Relaxed surfaces of Cu2GaAlTe4 (I-4)

Miller indices refer to the conventional cell with roughly a = 6.0 Å, c = 11.9 Å. A slab's termination, or an adsorbate's site, needn't be the most stable one. Unless it was free, the lattice is the bulk crystal's, which may come from another functional.

A (110) slab (3 Al, 6 Cu, 3 Ga and 12 Te atoms), relaxed in r2SCAN+rVV10 with the first 8 atoms held:
24
Lattice="7.3327 0 0 -2.4094 6.9256 0 0 0 24.9709" pbc="T T F"
Cu 3.666 0 11.424
Te 3.657 2.56 11.379
Al -1.205 3.463 11.424
Te -1.164 6.093 11.47
Cu 0 0 13.549
Ga 2.462 3.463 13.549
Te 2.498 6.099 13.505
Te -0.016 2.562 13.592
Te 3.666 2.743 6.808
Te -1.253 6.163 7.129
Cu 5.747 3.721 7.782
Al 3.308 0.505 7.897
Cu 2.614 3.223 9.094
Te 0.076 2.624 9.294
Ga 4.857 6.914 9.316
Te 2.429 5.913 9.352
Te -1.222 5.934 15.611
Te 3.741 2.616 15.687
Al 1.221 6.908 15.677
Cu -1.082 3.31 15.834
Ga 7.016 0.405 17.195
Cu 2.048 3.696 17.191
Te 2.39 6.122 17.878
Te -0.049 2.73 18.111

A (100) slab (4 Al, 8 Cu, 4 Ga and 16 Te atoms), relaxed in r2SCAN+rVV10:
32
Lattice="6.0085 0 0 0 11.953 0 0 0 26.4033" pbc="T T F"
Te 4.621 4.62 6.817
Te 1.325 1.42 6.993
Al 5.884 3.133 8.366
Cu 3.328 5.298 8.774
Ga 2.687 0.642 8.905
Cu 5.972 8.994 9.573
Te 1.477 4.373 10.142
Te 4.32 7.317 10.082
Te 4.641 1.579 10.237
Te 1.654 10.562 10.249
Cu 3.001 2.965 11.634
Ga 0.005 5.934 11.64
Cu 0.027 11.951 11.714
Al 3.078 8.931 11.772
Te 1.549 1.496 13.159
Te 4.39 4.484 13.168
Te 1.455 7.473 13.244
Te 4.622 10.46 13.236
Al 5.935 2.955 14.631
Cu 2.977 5.975 14.69
Cu 0.003 8.941 14.769
Ga 2.999 11.911 14.764
Te 1.35 4.586 16.154
Te 4.372 7.555 16.166
Te 4.693 1.341 16.322
Te 1.527 10.35 16.262
Cu 3.041 3.017 16.83
Ga 0.317 6.619 17.498
Cu 5.685 11.275 17.629
Al 3.129 9.109 18.038
Te 1.679 7.396 19.41
Te 4.392 10.597 19.586

A (101) slab (3 Al, 6 Cu, 3 Ga and 12 Te atoms), relaxed in r2SCAN+rVV10 with the first 10 atoms held:
24
Lattice="6.0085 0 0 -3.0042 6.6891 0 0 0 29.749" pbc="T T F"
Cu 3.004 2.67 11.882
Te 1.501 0.692 12.498
Ga 0 5.34 13.224
Te 4.443 3.326 13.895
Al 0 1.321 14.566
Te 1.504 5.975 15.295
Cu 3.004 3.991 15.908
Te 1.565 1.979 16.577
Cu 0 6.66 17.251
Te -1.504 4.682 17.867
Te 1.51 3.42 7.158
Te -1.647 5.988 8.334
Ga 2.589 1.539 8.467
Al 0 4.101 9.144
Te 4.603 1.993 9.999
Cu -2.923 6.628 10.48
Te 1.553 4.687 11.202
Ga 0 2.652 18.591
Te 4.489 0.571 19.24
Al 3.117 5.305 20.038
Te 1.597 3.206 20.633
Cu 2.635 0.749 20.906
Cu -0.047 4.848 21.429
Te -1.929 6.083 22.319

A (102) slab (5 Al, 10 Cu, 5 Ga and 20 Te atoms), relaxed in r2SCAN+rVV10 with the first 8 atoms held:
40
Lattice="6.0085 0 0 0 16.9493 0 0 0 22.8237" pbc="T T F"
Te 1.501 0.036 11.367
Cu 3.004 2.107 11.409
Te 1.565 4.225 11.406
Cu 3.004 6.345 11.409
Al 3.004 10.582 11.409
Te 1.439 12.697 11.408
Ga 3.004 14.819 11.409
Te 1.504 8.421 11.456
Te 1.32 12.659 6.82
Te 1.344 8.479 6.996
Te 1.397 16.916 6.968
Te 1.382 4.199 7.064
Cu 2.483 6.373 7.721
Cu 2.489 10.608 7.744
Ga 2.597 2.065 7.85
Al 2.438 14.666 7.798
Cu 0.217 12.686 9.138
Ga 0.041 8.526 9.183
Cu 0.084 16.869 9.216
Al 5.993 4.32 9.288
Te 4.435 6.392 9.289
Te 4.514 10.685 9.253
Te 4.564 14.771 9.271
Te 4.611 2.039 9.418
Te 4.603 6.406 13.411
Te 4.423 2.023 13.525
Ga 5.96 4.107 13.508
Te 4.6 10.583 13.518
Cu 0.138 8.473 13.641
Cu 0.13 12.732 13.637
Te 4.502 14.75 13.582
Al 0.071 16.88 13.646
Al 2.509 6.414 14.875
Cu 2.479 2.083 15.091
Ga 2.544 10.728 15.082
Cu 2.464 14.816 15.083
Te 1.365 4.273 15.722
Te 1.426 8.504 15.899
Te 1.324 12.741 15.919
Te 1.333 16.941 15.854
